Relaxed surfaces of Ti3N2 (P-3m1)

Miller indices refer to the conventional cell with roughly a = 3.0 Å, c = 7.2 Å. A slab's termination, or an adsorbate's site, needn't be the most stable one. Unless it was free, the lattice is the bulk crystal's, which may come from another functional.

A (10-12) slab (8 N and 12 Ti atoms), relaxed in RPBE:
20
Lattice="3.0539 0 0 0 8.9443 0 0 0 21.1828" pbc="T T F"
N 0 5.781 7.313
N 0 8.815 7.328
Ti 1.527 4.466 7.506
Ti 1.527 7.346 7.53
Ti 1.527 1.226 7.567
Ti 0 2.871 9.549
N 1.527 4.303 9.498
Ti 0 8.749 9.525
Ti 0 5.813 9.572
N 1.527 7.312 9.572
N 0 2.757 11.611
Ti 1.527 4.255 11.611
Ti 1.527 7.197 11.633
Ti 1.527 1.319 11.658
N 0 5.766 11.685
Ti 0 8.842 13.616
Ti 0 2.722 13.653
Ti 0 5.602 13.677
N 1.527 1.253 13.855
N 1.527 4.288 13.869

A (10-12) slab with N added as an adsorbate (17 N and 24 Ti atoms), relaxed in RPBE with the first 20 atoms held:
41
Lattice="6.1078 0 0 0 8.9443 0 0 0 21.1828" pbc="T T F"
N 0 5.781 6.063
N 3.054 5.781 6.063
N 0 8.815 6.078
N 3.054 8.815 6.078
Ti 1.527 1.226 6.317
Ti 4.581 1.226 6.317
Ti 1.527 4.466 6.256
Ti 4.581 4.466 6.256
Ti 1.527 7.346 6.28
Ti 4.581 7.346 6.28
N 1.527 4.303 8.248
N 4.581 4.303 8.248
Ti 0 2.871 8.299
Ti 3.054 2.871 8.299
Ti 0 5.813 8.322
Ti 3.054 5.813 8.322
N 1.527 7.312 8.322
N 4.581 7.312 8.322
Ti 0 8.749 8.275
Ti 3.054 8.749 8.275
Ti 1.527 1.324 10.406
Ti 4.581 1.322 10.396
N 3.058 2.761 10.37
N 6.104 2.761 10.37
Ti 1.527 4.243 10.359
Ti 4.581 4.258 10.374
N 0 5.762 10.439
N 3.054 5.762 10.439
Ti 1.527 7.208 10.412
Ti 4.581 7.211 10.364
Ti 3.082 2.733 12.398
Ti 6.08 2.733 12.398
Ti 0.085 5.691 12.433
Ti 2.968 5.691 12.433
Ti 0.088 8.795 12.413
Ti 2.966 8.795 12.413
N 4.581 1.236 12.591
N 1.527 1.294 12.598
N 1.527 4.275 12.572
N 4.581 4.328 12.617
N 1.527 7.243 12.653
